Relaxed surfaces of ZrMoAl6 (P4/mmm)

Miller indices refer to the conventional cell with roughly a = 3.9 Å, c = 8.7 Å. A slab's termination, or an adsorbate's site, needn't be the most stable one. Unless it was free, the lattice is the bulk crystal's, which may come from another functional.

A (112) slab (24 Al, 4 Mo and 4 Zr atoms), relaxed in RPBE:
32
Lattice="5.5167 0 0 0 10.3165 0 0 0 22.0554" pbc="T T F"
Al 2.758 7.712 7.355
Al 2.758 2.225 7.457
Al 1.311 4.588 7.487
Al 4.206 4.588 7.487
Zr 0 7.327 7.502
Al 1.328 10.083 7.564
Al 4.189 10.083 7.564
Mo 0 2.108 7.831
Zr 2.758 5.893 9.71
Al 1.364 8.512 9.838
Al 4.153 8.512 9.838
Mo 2.758 0.707 9.861
Al 1.381 3.223 9.884
Al 4.135 3.223 9.884
Al 0 5.827 9.864
Al 0 0.718 9.971
Al 2.758 9.59 12.084
Al 1.395 1.796 12.217
Al 4.122 1.796 12.217
Al 2.758 4.481 12.192
Al 1.377 7.085 12.172
Al 4.14 7.085 12.172
Mo 0 9.601 12.195
Zr 0 4.415 12.345
Mo 2.758 8.199 14.224
Al 1.431 0.225 14.491
Al 4.086 0.225 14.491
Zr 2.758 2.981 14.554
Al 1.448 5.72 14.569
Al 4.069 5.72 14.569
Al 0 8.083 14.598
Al 0 2.596 14.701

A (112) slab with H added as an adsorbate (24 Al, 1 H, 4 Mo and 4 Zr atoms), relaxed in RPBE with the first 16 atoms held:
33
Lattice="5.5167 0 0 0 10.3165 0 0 0 22.0554" pbc="T T F"
Al 2.758 7.712 6.105
Al 2.758 2.225 6.207
Al 1.311 4.588 6.237
Al 4.206 4.588 6.237
Zr 0 7.327 6.252
Al 1.328 10.083 6.314
Al 4.189 10.083 6.314
Mo 0 2.108 6.581
Zr 2.758 5.893 8.46
Mo 2.758 0.707 8.611
Al 1.381 3.223 8.634
Al 4.135 3.223 8.634
Al 0 5.827 8.614
Al 1.364 8.512 8.588
Al 4.153 8.512 8.588
Al 0 0.718 8.721
Al 2.763 9.593 10.835
Al 2.741 4.468 10.947
Al 1.37 7.071 10.926
Al 4.131 7.089 10.901
Mo 0.007 9.597 10.932
Al 1.409 1.794 10.967
Al 4.149 1.796 10.989
Zr 5.499 4.413 11.098
Mo 2.749 8.202 12.968
Al 1.413 0.236 13.249
Al 4.093 0.219 13.231
Al 1.415 5.701 13.332
Al 4.04 5.76 13.279
Al 0 8.101 13.346
Zr 2.795 3 13.356
Al 5.507 2.637 13.511
H 4.31 3.351 14.637

A (112) slab with H added as an adsorbate (24 Al, 1 H, 4 Mo and 4 Zr atoms), relaxed in RPBE with the first 16 atoms held:
33
Lattice="5.5167 0 0 0 10.3165 0 0 0 22.0554" pbc="T T F"
Al 2.758 7.712 6.105
Al 2.758 2.225 6.207
Al 1.311 4.588 6.237
Al 4.206 4.588 6.237
Zr 0 7.327 6.252
Al 1.328 10.083 6.314
Al 4.189 10.083 6.314
Mo 0 2.108 6.581
Zr 2.758 5.893 8.46
Mo 2.758 0.707 8.611
Al 1.381 3.223 8.634
Al 4.135 3.223 8.634
Al 0 5.827 8.614
Al 1.364 8.512 8.588
Al 4.153 8.512 8.588
Al 0 0.718 8.721
Al 2.758 9.595 10.843
Al 2.758 4.509 10.948
Al 1.374 7.092 10.903
Al 4.142 7.092 10.903
Mo 0 9.596 10.939
Al 1.397 1.787 10.965
Al 4.119 1.787 10.965
Zr 0 4.403 11.122
Mo 2.758 8.162 12.95
Al 1.435 0.207 13.268
Al 4.081 0.207 13.268
Zr 2.758 2.995 13.279
Al 1.43 5.747 13.304
Al 4.087 5.747 13.304
Al 0 2.55 13.444
Al 0 8.118 13.382
H 2.758 4.732 14.37
